Relaxed structures from a DFT study of perovskite CaTiO3 with 1 Y for Ti and 1 F for O in 8 formula units; lowest arrangement found, stress-free

They can include metastable forms, forms that only their symmetry keeps from distorting, and reference structures, such as a clean host or a free molecule. Many lattices were held, and may come from another functional. Learned potentials proposed many of the starting structures, and made any amorphous part.

A crystal, started in the perovskite structure (8 Ca, 1 F, 23 O, 7 Ti and 1 Y atoms), loosely relaxed in PBEsol with the lattice free:
40
Lattice="7.7101 -0.1106 0.0195 -0.1106 7.7382 -0.0074 0.0195 -0.0074 7.691" pbc="T T T"
Ca 7.398 0.035 0.033
O 6.046 2.024 0.028
Ca 7.401 3.889 0.141
O 2.451 5.981 0.14
Ca 3.749 0.171 0.153
Ca 3.622 3.923 0.158
O 1.588 3.734 1.528
O -0.056 6.08 1.47
O 3.822 2.13 1.668
O 5.37 7.64 1.669
Ti 1.769 5.842 1.908
Ti 5.747 1.786 1.968
Ti 1.893 1.947 2.011
Ti 5.672 5.642 1.981
O 7.672 1.484 2.219
O 6.057 3.744 2.197
O 3.853 5.374 2.294
O 2.129 7.667 2.307
O 1.349 5.43 3.694
O 2.052 2.33 3.842
Ca 0.001 3.574 3.811
O 6.014 6.062 3.785
Ca 4.035 7.384 3.787
Ca 0.049 7.594 3.816
O 5.424 1.649 3.86
Ca 4.015 3.612 3.855
F 2.376 0.085 5.227
O 3.935 5.416 5.28
O -0.007 1.544 5.475
O 6.134 3.776 5.507
Ti 5.637 1.775 5.831
Ti 5.739 5.593 5.801
Y 1.846 5.722 5.785
Ti 1.779 1.98 5.897
O 7.507 6.239 6.048
O 5.353 -0.032 6.065
O 3.819 2.268 6.065
O 1.436 3.691 6.293
O 1.734 1.326 7.648
O 5.498 5.328 7.684

A crystal, started in the perovskite structure (8 Ca, 1 F, 23 O, 7 Ti and 1 Y atoms), relaxed in PBEsol with the lattice free:
40
Lattice="7.6967 -0.0002 0.0942 -0.0002 7.7444 0.0321 0.0941 0.032 7.6988" pbc="T T T"
O 6.05 2.168 0.086
Ca 4.09 3.829 0.231
O 1.63 6.475 0.169
Ca 7.694 3.797 0.447
O 2.108 3.942 1.45
O 3.913 6.153 1.59
O 3.858 1.705 1.721
O 6.092 0.023 1.805
Ti 1.926 5.752 1.912
Ti 5.745 1.919 2.037
Ti 5.742 5.805 2.035
Ti 1.897 1.94 2.107
O 5.479 3.871 2.196
O 7.697 2.275 2.321
O 7.72 5.552 2.324
O 1.755 0.133 2.443
Ca 3.83 7.683 3.567
O 2.392 5.517 3.726
Ca 7.446 7.739 3.799
O 5.51 1.59 3.922
O 2.212 2.449 3.886
Ca 0.158 3.953 3.94
O 5.442 6.055 3.875
Ca 4.088 3.913 4.119
O 7.606 6.141 5.395
F 2.626 0.16 5.464
O 0.11 1.436 5.501
O 6.113 3.762 5.475
Y 1.968 5.815 5.85
Ti 5.761 1.996 5.857
Ti 1.835 2.079 5.893
Ti 5.823 5.886 5.962
O 3.916 2.301 6.139
O 1.332 3.783 6.102
O 4.043 5.284 6.138
O 5.539 7.712 6.271
Ca 7.567 0.12 7.657
Ca 3.711 0.173 7.71
O 1.732 1.634 7.71
O 6.241 5.508 7.775

A crystal, started in the perovskite structure (8 Ca, 1 F, 23 O, 7 Ti and 1 Y atoms), relaxed in r2SCAN+rVV10 with the lattice free:
40
Lattice="7.716 0.0004 0.0864 0.0004 7.7472 0.0287 0.0865 0.0286 7.7051" pbc="T T T"
O 6.064 2.167 0.077
Ca 4.087 3.835 0.229
O 1.631 6.458 0.17
Ca 7.709 3.805 0.428
O 2.102 3.936 1.457
O 3.923 6.134 1.584
O 3.868 1.71 1.716
O 6.092 0.021 1.799
Ti 1.92 5.756 1.918
Ti 5.758 1.927 2.029
Ti 5.752 5.818 2.021
Ti 1.903 1.936 2.095
O 5.506 3.87 2.187
O 7.716 2.256 2.311
O 7.738 5.561 2.326
O 1.766 0.124 2.44
Ca 3.841 7.696 3.582
O 2.398 5.513 3.725
Ca 7.468 7.746 3.788
O 5.52 1.608 3.917
O 2.217 2.431 3.883
Ca 0.145 3.94 3.938
O 5.454 6.054 3.872
Ca 4.093 3.908 4.107
O 7.62 6.157 5.405
F 2.623 0.161 5.475
O 0.106 1.444 5.501
O 6.123 3.771 5.486
Y 1.967 5.812 5.847
Ti 5.767 1.997 5.858
Ti 1.837 2.072 5.892
Ti 5.832 5.886 5.947
O 3.921 2.305 6.137
O 1.338 3.776 6.104
O 4.05 5.305 6.148
O 5.539 7.721 6.248
Ca 7.576 0.104 7.652
Ca 3.722 0.157 7.711
O 1.732 1.622 7.712
O 6.257 5.531 7.774

A crystal, started in the perovskite structure (8 Ca, 1 F, 23 O, 7 Ti and 1 Y atoms), relaxed in LDA with the lattice free:
40
Lattice="7.6203 0.0001 0.1021 0.0002 7.6479 0.0298 0.1021 0.0297 7.6194" pbc="T T T"
O 5.996 2.15 0.095
Ca 4.056 3.781 0.241
O 1.601 6.405 0.171
Ca 0.008 3.754 0.358
O 2.089 3.879 1.438
O 3.868 6.08 1.569
O 3.815 1.673 1.7
O 6.036 0.019 1.789
Ti 1.918 5.697 1.897
Ti 5.698 1.903 2.016
Ti 5.699 5.735 2.011
Ti 1.887 1.917 2.067
O 5.416 3.82 2.183
O 7.618 2.245 2.321
O 7.64 5.475 2.317
O 1.737 0.111 2.427
Ca 3.793 7.593 3.525
O 2.384 5.429 3.692
Ca 7.373 7.65 3.755
O 5.445 1.569 3.893
O 2.199 2.412 3.856
Ca 0.185 3.901 3.906
O 5.382 5.985 3.851
Ca 4.059 3.853 4.088
O 7.542 6.08 5.336
F 2.623 0.163 5.413
O 0.104 1.419 5.437
O 6.061 3.731 5.42
Ti 5.725 1.958 5.796
Ti 1.841 2.054 5.827
Y 1.957 5.747 5.791
Ti 5.773 5.796 5.884
O 1.309 3.738 6.046
O 3.874 2.28 6.091
O 4.007 5.21 6.094
O 5.489 7.623 6.215
Ca 7.485 0.109 7.565
Ca 3.679 0.168 7.621
O 1.709 1.603 7.643
O 6.195 5.438 7.704
